Relaxed point defects in CaLa2S4 (I-42d)

Each is one defect in a periodic cell, named by the atoms that it adds and removes. Nearby atoms may have rearranged, and its site needn't be the most stable one. Unless it was free, the lattice is the bulk crystal's, which may come from another functional.

Ca in place of one S atom (Ca9La16S31, charge -1, atomic moments summing to 0.5 μB), loosely relaxed in r2SCAN+rVV10:
56
Lattice="-8.6457 8.6457 0 8.6457 8.6457 0 0 8.6457 -8.7061" pbc="T T T"
Ca 0.016 17.277 -8.675
S 5.904 17.936 -8.267
S 2.784 16.652 -8.219
S -2.691 17.9 -8.246
S -5.995 16.766 -8.144
La -5.022 19.597 -7.862
La -3.211 15.147 -7.63
La 5.468 15.154 -7.597
La 3.191 19.444 -7.624
S -2.8 12.377 -7
S -5.878 13.577 -7.006
S 2.796 13.584 -6.976
S -2.651 21.048 -6.932
Ca 0.97 9.841 -6.578
Ca -0.052 13.085 -6.481
Ca 0.027 21.625 -6.53
S -0.516 7.402 -6.133
S -0.61 15.769 -6.087
S 0.563 18.847 -6.022
La -2.227 9.813 -5.376
La 2.176 16.156 -5.444
La -2.275 18.415 -5.425
La -6.324 15.936 -5.25
S 3.362 10.19 -4.99
S -5.017 10.171 -4.847
S -3.585 15.715 -4.773
S 4.981 15.703 -4.81
Ca -4.336 12.933 -4.36
Ca 4.272 12.923 -4.39
S -1.605 12.343 -3.917
S -7.132 13.551 -3.858
S 1.535 13.608 -3.9
S 7.062 12.354 -3.845
La -1.086 6.524 -3.296
La -1.152 15.074 -3.317
La 1.084 19.442 -3.269
La 1.004 10.81 -3.211
S -1.593 17.917 -2.67
S 1.551 7.978 -2.561
S -1.606 9.257 -2.595
S 1.567 16.656 -2.643
Ca -4.333 8.646 -2.208
Ca 4.299 8.639 -2.053
S -4.984 11.472 -1.903
S 3.724 11.401 -1.75
S -3.729 5.917 -1.7
S -3.713 14.556 -1.678
La 2.161 5.43 -1.06
La -2.152 11.846 -1.105
La 2.157 14.039 -1.111
La -2.159 3.203 -1.049
S -0.644 5.851 -0.482
S -0.644 14.454 -0.481
S 0.665 11.386 -0.392
Ca -0.132 17.12 -0.423
S 0.622 2.618 -0.234

Ca in place of one La atom (Ca9La15S32, charge -1), relaxed in r2SCAN+rVV10:
56
Lattice="-8.6457 8.6457 0 8.6457 8.6457 0 0 8.6457 -8.7061" pbc="T T T"
Ca 0.031 8.673 -8.687
S -2.711 17.901 -8.254
S 5.882 17.918 -8.251
S -5.85 16.687 -8.243
S 2.769 16.663 -8.242
Ca 3.156 10.807 -7.621
La -3.19 15.134 -7.62
La 5.455 15.123 -7.619
La 3.19 19.454 -7.622
S -2.762 12.342 -6.987
S -5.876 13.6 -6.992
S 2.795 13.575 -6.99
S -2.717 21.006 -6.984
Ca 0.033 12.946 -6.551
Ca 0.015 21.621 -6.524
S -0.624 7.092 -6.065
S 0.597 10.203 -6.061
S -0.623 15.716 -6.063
S 0.622 18.845 -6.07
La -6.472 16.218 -5.47
La -2.199 18.441 -5.47
La -2.167 9.773 -5.439
La 2.164 16.146 -5.447
S -4.96 10.207 -4.818
S 3.673 10.214 -4.842
S -3.696 15.732 -4.822
S 4.954 15.736 -4.821
Ca 4.306 12.95 -4.41
Ca -4.336 12.966 -4.333
S -1.571 12.342 -3.868
S 7.083 12.346 -3.885
S -7.09 13.602 -3.894
S 1.555 13.596 -3.887
La -1.116 6.485 -3.27
La -7.532 10.805 -3.261
La 1.113 10.805 -3.269
La -1.126 15.132 -3.267
S -1.574 17.923 -2.66
S 1.555 8.012 -2.638
S -1.565 9.272 -2.643
S 1.557 16.663 -2.648
Ca 4.314 8.65 -2.201
Ca -4.335 8.667 -2.121
S -3.691 5.885 -1.719
S -4.977 11.407 -1.687
S 3.685 11.412 -1.715
S -3.697 14.533 -1.717
La 2.178 5.398 -1.061
La -2.203 11.821 -1.061
La 6.477 11.842 -1.09
La 2.168 14.115 -1.082
S 0.6 2.773 -0.481
S -0.619 5.883 -0.466
S 0.622 11.424 -0.47
S -0.619 14.551 -0.464
Ca 0.011 8.641 -0.007

La in place of one S atom (Ca8La17S31, charge +1, atomic moments summing to 1.1 μB), loosely relaxed in r2SCAN+rVV10:
56
Lattice="-8.6457 8.6457 0 8.6457 8.6457 0 0 8.6457 -8.7061" pbc="T T T"
Ca 0.031 17.259 -8.666
S -2.674 17.911 -8.255
S 2.782 16.615 -8.198
S -5.893 16.696 -8.198
S 5.859 17.931 -8.247
La -5.05 19.48 -7.858
La 5.453 15.15 -7.609
La -3.258 15.161 -7.649
La 3.197 19.429 -7.648
S -2.783 12.365 -6.991
S 2.739 13.504 -6.975
S -5.865 13.573 -7.005
S -2.662 21.031 -6.951
Ca -0.13 13.301 -6.619
Ca 0.051 21.605 -6.54
S -0.495 7.561 -6.088
La 0.939 10.315 -6.064
S -0.652 15.873 -6.061
S 0.623 18.876 -6.037
La -2.31 9.841 -5.371
La 2.17 16.14 -5.418
La -2.171 18.446 -5.408
La -6.333 16.008 -5.326
S 3.563 10.196 -4.996
S -5.041 10.155 -4.822
S -3.605 15.727 -4.772
S 4.979 15.704 -4.824
Ca 4.27 12.935 -4.353
Ca -4.356 12.957 -4.354
S -1.661 12.354 -3.884
S 7.084 12.355 -3.851
S -7.143 13.56 -3.885
S 1.479 13.567 -3.914
La -1.094 6.528 -3.292
La -1.136 15.097 -3.273
La 0.89 10.739 -3.175
La -7.562 10.785 -3.243
S 1.559 7.961 -2.573
S -1.638 9.268 -2.604
S 1.54 16.629 -2.631
S -1.563 17.921 -2.626
Ca -4.359 8.611 -2.215
Ca 4.31 8.644 -2.104
S -4.989 11.466 -1.876
S 3.708 11.399 -1.752
S -3.703 5.884 -1.727
S -3.702 14.545 -1.678
La 2.182 5.46 -1.071
La -2.144 11.842 -1.103
La 6.47 11.823 -1.06
La 2.17 14.035 -1.124
S -0.634 5.852 -0.484
S 0.648 11.381 -0.423
S -0.634 14.455 -0.435
Ca -0.051 17.136 -0.239
S 0.621 2.582 -0.144

La in place of one S atom (Ca8La17S31, charge +3, atomic moments summing to 1 μB), relaxed in r2SCAN+rVV10:
56
Lattice="-8.6457 8.6457 0 8.6457 8.6457 0 0 8.6457 -8.7061" pbc="T T T"
Ca 0.023 17.277 -8.67
S 2.896 16.682 -8.261
S -2.802 17.877 -8.248
S -6.172 16.785 -8.107
S 6.186 17.94 -8.129
La -5.177 19.526 -7.864
La 3.212 19.454 -7.658
La -3.148 15.088 -7.59
La 5.508 15.168 -7.596
S -5.782 13.581 -7.001
S 2.789 13.591 -7.012
S -2.724 21.009 -6.952
S -2.64 12.297 -6.932
La 0.434 9.903 -6.705
Ca 0.017 13.277 -6.52
Ca 0.037 21.636 -6.506
S -0.636 15.85 -6.066
S 0.573 18.856 -6.091
S -0.529 7.323 -5.945
La 2.205 16.174 -5.481
La -2.185 18.457 -5.468
La -6.323 15.914 -5.312
La -2.437 9.75 -5.181
S 3.084 10.193 -5.106
S -5.105 10.206 -4.862
S 4.957 15.709 -4.767
S -3.612 15.788 -4.771
Ca 4.248 12.926 -4.398
Ca -4.298 12.943 -4.327
S -1.55 12.297 -3.872
S 7.069 12.349 -3.885
S -7.097 13.543 -3.878
S 1.506 13.566 -3.926
La -1.124 15.063 -3.318
La 1.096 19.45 -3.313
La -1.109 6.473 -3.21
La 1.047 10.786 -3.106
S 1.605 16.618 -2.718
S -1.605 17.926 -2.72
S 1.562 7.974 -2.595
S -1.549 9.251 -2.519
Ca -4.335 8.601 -2.125
Ca 4.327 8.596 -2.115
S -4.913 11.435 -1.889
S 3.748 11.355 -1.788
S -3.652 14.521 -1.696
S -3.707 5.885 -1.644
La 2.205 5.476 -1.095
La 6.498 11.84 -1.076
La -2.13 11.856 -1.078
La 2.171 14.046 -1.105
Ca -0.057 17.092 -0.641
S 0.672 2.71 -0.387
S -0.598 5.851 -0.421
S 0.671 11.432 -0.384
S -0.624 14.45 -0.438

La in place of one S atom (Ca8La17S31, charge +5), loosely relaxed in r2SCAN+rVV10:
56
Lattice="-8.6457 8.6457 0 8.6457 8.6457 0 0 8.6457 -8.7061" pbc="T T T"
Ca 0.043 17.248 -8.661
S 2.928 16.69 -8.256
S -2.816 17.871 -8.288
S 6.197 17.924 -8.108
S -6.315 16.892 -8.04
La -5.096 19.568 -7.841
La 3.194 19.479 -7.664
La -3.12 15.073 -7.592
La 5.51 15.131 -7.599
S -5.767 13.627 -7.003
S 2.851 13.609 -7.025
S -2.695 20.981 -6.969
S -2.655 12.278 -6.924
La 0.355 9.784 -6.732
Ca 0.071 13.28 -6.561
Ca 0.054 21.636 -6.497
S -0.618 15.845 -6.094
S 0.618 18.847 -6.072
S -0.537 7.303 -5.934
La 2.216 16.167 -5.472
La -2.116 18.459 -5.499
La -6.303 15.895 -5.267
La -2.564 9.751 -5.193
S 2.736 10.277 -5.2
S -5.131 10.221 -4.813
S 4.972 15.72 -4.767
S -3.601 15.861 -4.789
Ca 4.263 12.966 -4.371
Ca -4.283 12.966 -4.329
S -1.44 12.213 -3.98
S 7.078 12.349 -3.894
S -7.095 13.543 -3.872
S 1.527 13.574 -3.899
La -1.101 15.041 -3.361
La 1.07 19.462 -3.271
La -1.105 6.466 -3.189
La 1.054 10.796 -2.987
S -1.608 17.935 -2.75
S 1.612 16.626 -2.706
S 1.585 7.984 -2.58
S -1.535 9.266 -2.571
Ca -4.327 8.598 -2.127
Ca 4.369 8.573 -2.067
S -4.936 11.447 -1.852
S 3.735 11.336 -1.815
S -3.614 14.488 -1.743
S -3.704 5.885 -1.641
La 2.238 5.498 -1.101
La 6.48 11.841 -1.089
La -2.104 11.868 -1.118
La 2.176 14.079 -1.097
Ca -0.123 17.055 -0.715
S -0.628 14.43 -0.461
S -0.581 5.816 -0.423
S 0.645 2.654 -0.273
S 0.668 11.449 -0.324

La in place of one S atom (Ca8La17S31, charge -1), loosely relaxed in r2SCAN+rVV10:
56
Lattice="-8.6457 8.6457 0 8.6457 8.6457 0 0 8.6457 -8.7061" pbc="T T T"
Ca 0.029 17.287 -8.694
S -6.061 16.743 -8.175
S 2.897 16.708 -8.237
S -2.759 17.92 -8.226
S 6.211 17.913 -8.159
La -5.247 19.549 -7.819
La -3.245 15.159 -7.614
La 3.227 19.475 -7.599
La 5.558 15.199 -7.549
S -2.838 12.436 -6.986
S -5.898 13.587 -7.006
S 2.785 13.609 -6.988
S -2.723 21.011 -6.941
La 0.317 9.583 -6.625
Ca -0.028 13.057 -6.462
Ca 0.024 21.561 -6.519
S -0.626 15.788 -6.103
S -0.539 6.923 -6.004
S 0.577 18.829 -6.029
La 2.206 16.149 -5.505
La -2.252 18.444 -5.443
La -2.159 10.03 -5.325
La -6.405 15.975 -5.28
S 3.23 10.15 -5.052
S -4.999 10.2 -4.842
S 4.96 15.706 -4.778
S -3.625 15.766 -4.777
Ca 4.27 12.928 -4.379
Ca -4.318 12.967 -4.317
S 1.545 13.598 -3.9
S 7.065 12.342 -3.839
S -1.598 12.439 -3.842
S -7.08 13.541 -3.825
La -1.119 6.533 -3.266
La -7.503 10.83 -3.279
La 0.978 10.774 -3.274
La -1.135 15.117 -3.35
S 1.633 16.651 -2.759
S -1.614 17.935 -2.706
S 1.554 7.97 -2.522
S -1.598 9.309 -2.536
Ca -4.304 8.651 -2.252
Ca 4.289 8.631 -2.101
S -4.907 11.469 -1.867
S -3.724 5.92 -1.676
S 3.786 11.376 -1.737
S -3.681 14.579 -1.657
La 2.188 5.482 -1.05
La -2.14 11.87 -1.075
La 2.164 14.006 -1.126
La -2.092 3.191 -1.012
Ca 0.018 17.114 -0.666
S -0.611 14.464 -0.531
S -0.629 5.848 -0.444
S 0.681 11.381 -0.403
S 0.699 2.659 -0.337

La in place of one S atom (Ca8La17S31, charge +2, atomic moments summing to 0.5 μB), loosely relaxed in r2SCAN+rVV10:
56
Lattice="-8.6457 8.6457 0 8.6457 8.6457 0 0 8.6457 -8.7061" pbc="T T T"
Ca 0.023 17.291 -8.687
S 2.885 16.699 -8.262
S -2.828 17.87 -8.22
S 6.158 17.924 -8.167
S -6.213 16.798 -8.113
La -5.232 19.544 -7.818
La -3.129 15.076 -7.577
La 5.512 15.171 -7.579
La 3.231 19.457 -7.649
S -5.775 13.589 -6.997
S 2.824 13.629 -7.003
S -2.725 21.004 -6.951
S -2.621 12.283 -6.94
La 0.257 9.796 -6.785
Ca 0.068 13.198 -6.462
Ca 0.044 21.629 -6.516
S -0.617 15.827 -6.07
S 0.587 18.856 -6.079
S -0.553 7.196 -5.956
La 2.215 16.182 -5.485
La -2.196 18.45 -5.473
La -6.348 15.964 -5.301
La -2.352 9.784 -5.197
S 3.146 10.168 -5.086
S -5.053 10.211 -4.848
S 4.967 15.719 -4.751
S -3.613 15.774 -4.778
Ca 4.254 12.927 -4.393
Ca -4.308 12.956 -4.305
S 7.076 12.353 -3.886
S -7.085 13.553 -3.865
S 1.526 13.601 -3.906
S -1.582 12.332 -3.84
La -7.527 10.819 -3.308
La -1.134 15.065 -3.331
La -1.109 6.479 -3.201
La 1.015 10.802 -3.21
S 1.619 16.639 -2.733
S -1.617 17.933 -2.736
S 1.544 7.986 -2.584
S -1.573 9.255 -2.488
Ca -4.324 8.617 -2.135
Ca 4.307 8.613 -2.122
S -4.906 11.443 -1.859
S 3.758 11.369 -1.785
S -3.662 14.545 -1.683
S -3.703 5.895 -1.631
La 2.202 5.489 -1.084
La -2.126 11.85 -1.067
La 6.51 11.837 -1.087
La 2.175 14.032 -1.105
Ca -0.065 17.072 -0.694
S -0.624 14.438 -0.461
S 0.688 2.72 -0.401
S -0.595 5.849 -0.415
S 0.685 11.419 -0.406

La in place of one S atom (Ca8La17S31, charge +4, atomic moments summing to 0.5 μB), loosely relaxed in r2SCAN+rVV10:
56
Lattice="-8.6457 8.6457 0 8.6457 8.6457 0 0 8.6457 -8.7061" pbc="T T T"
Ca 0.039 17.265 -8.675
S 2.907 16.693 -8.253
S -2.795 17.883 -8.258
S -6.266 16.841 -8.067
S 6.189 17.923 -8.125
La -5.134 19.538 -7.832
La 3.215 19.467 -7.669
La -3.113 15.085 -7.594
La 5.51 15.148 -7.602
S -5.757 13.604 -6.992
S 2.836 13.607 -7.018
S -2.713 20.985 -6.953
S -2.629 12.276 -6.919
La 0.281 9.76 -6.754
Ca 0.058 13.265 -6.517
Ca 0.055 21.622 -6.512
S -0.613 15.841 -6.085
S 0.631 18.848 -6.082
S -0.534 7.262 -5.96
La 2.221 16.163 -5.479
La -2.108 18.45 -5.485
La -6.306 15.909 -5.272
La -2.48 9.796 -5.177
S 2.855 10.24 -5.185
S -5.087 10.218 -4.828
S 4.981 15.732 -4.771
S -3.605 15.84 -4.776
Ca 4.244 12.954 -4.389
Ca -4.296 12.961 -4.294
S -1.538 12.303 -3.888
S 7.073 12.36 -3.891
S -7.096 13.541 -3.867
S 1.504 13.57 -3.914
La -1.119 15.07 -3.348
La 1.087 19.456 -3.3
La -1.107 6.49 -3.196
La 1.024 10.786 -3.091
S 1.616 16.622 -2.731
S -1.603 17.946 -2.741
S 1.569 7.984 -2.582
S -1.564 9.274 -2.535
Ca -4.334 8.598 -2.126
Ca 4.35 8.585 -2.074
S 3.736 11.348 -1.818
S -4.943 11.442 -1.844
S -3.638 14.512 -1.71
S -3.694 5.884 -1.643
La 2.222 5.494 -1.085
La 6.474 11.842 -1.09
La -2.111 11.874 -1.095
La 2.187 14.061 -1.1
Ca -0.085 17.055 -0.72
S -0.617 14.431 -0.46
S -0.584 5.826 -0.43
S 0.678 11.434 -0.373
S 0.648 2.659 -0.294

La in place of one Ca atom (Ca15La33S64, charge +1), relaxed in r2SCAN+rVV10:
112
Lattice="8.6457 8.6457 -8.7061 8.6457 8.6457 8.7061 8.6457 -8.6457 -8.7061" pbc="T T T"
S 17.913 1.544 -14.81
La 15.101 1.142 -14.112
S 13.604 -1.548 -13.521
Ca 21.606 4.319 -13.056
S 15.736 3.692 -12.598
La 18.415 2.161 -11.972
S 15.738 0.627 -11.338
Ca 12.965 -0.001 -10.873
S 13.604 -2.765 -10.428
S 12.338 2.766 -10.422
S 13.6 5.881 -10.42
S 22.243 5.872 -10.422
La 10.816 -3.18 -9.798
La 15.13 3.198 -9.79
La 10.835 5.404 -9.804
La 19.447 5.442 -9.802
S 9.28 -5.861 -9.192
S 9.274 2.771 -9.168
S 17.922 2.766 -9.173
S 16.662 5.876 -9.168
Ca 8.645 -0.001 -8.704
S 11.416 -0.628 -8.244
S 14.524 0.632 -8.24
S 11.431 8.012 -8.221
S 20.063 8.016 -8.244
La 14.098 -2.161 -7.623
La 11.844 2.158 -7.611
La 14.115 6.477 -7.616
La 22.698 6.458 -7.609
S 11.412 -3.69 -6.993
S 14.526 3.688 -6.986
S 11.419 4.952 -6.991
S 20.058 4.954 -6.992
Ca 8.64 -4.314 -6.53
Ca 8.652 4.313 -6.529
Ca 17.291 4.326 -6.538
S 8.012 -1.553 -6.069
S 9.279 1.552 -6.07
S 17.919 1.554 -6.075
S 8.024 7.101 -6.104
S 16.665 7.09 -6.073
S 17.918 10.2 -6.073
La 10.804 -1.126 -5.44
La 6.487 1.125 -5.441
La 15.131 1.12 -5.442
La 10.836 7.503 -5.405
La 19.447 7.529 -5.437
La 15.136 9.763 -5.437
S 4.947 -1.551 -4.808
S 13.599 -1.557 -4.814
S 12.344 1.549 -4.809
S 13.61 7.083 -4.81
S 12.333 10.193 -4.816
S 20.972 10.207 -4.81
Ca 12.971 4.314 -4.358
Ca 4.329 4.325 -4.35
S 10.194 -3.697 -3.898
S 7.096 3.698 -3.898
S 15.744 3.688 -3.891
S 10.2 4.954 -3.892
S 18.852 4.966 -3.896
S 15.73 12.326 -3.896
La 7.516 -2.158 -3.266
La 9.775 2.158 -3.267
La 18.437 2.191 -3.301
La 7.522 6.485 -3.264
La 16.17 6.489 -3.268
La 18.413 10.802 -3.27
S 10.197 -0.634 -2.638
S 7.094 0.634 -2.638
S 15.748 0.622 -2.604
S 10.199 8.018 -2.632
S 18.845 8.019 -2.634
S 15.738 9.273 -2.634
Ca 4.333 0.006 -2.176
Ca 12.959 -0.007 -2.176
Ca 12.972 8.646 -2.168
S 3.694 2.773 -1.715
S 12.337 2.764 -1.714
S 13.599 5.879 -1.716
S 12.333 11.409 -1.722
La 6.49 3.204 -1.096
La 15.103 3.243 -1.098
La 10.806 5.447 -1.085
La 15.121 11.826 -1.091
S 9.275 2.768 -0.462
S 8.015 5.879 -0.466
S 16.662 5.873 -0.461
S 16.657 14.507 -0.485
La -0.001 0 -0.001
Ca 8.644 -0.001 -0.005
Ca 8.646 8.645 -0.001
S 5.872 0.631 0.462
S 14.505 0.636 0.485
S 11.413 8.015 0.466
S 14.521 9.275 0.462
La 3.239 2.19 1.098
La 11.822 2.17 1.091
La 14.092 6.489 1.095
La 11.84 10.807 1.084
S 5.879 3.693 1.714
S 14.518 3.694 1.714
S 11.411 4.958 1.72
S 14.525 12.337 1.712
Ca 8.647 4.318 2.168
S 8.018 7.091 2.631
La 10.806 7.526 3.265
S 12.337 10.201 3.892
Ca 12.964 4.329 4.348
S 10.192 4.959 4.816
La 7.499 6.455 5.405
S 10.19 8.024 6.102
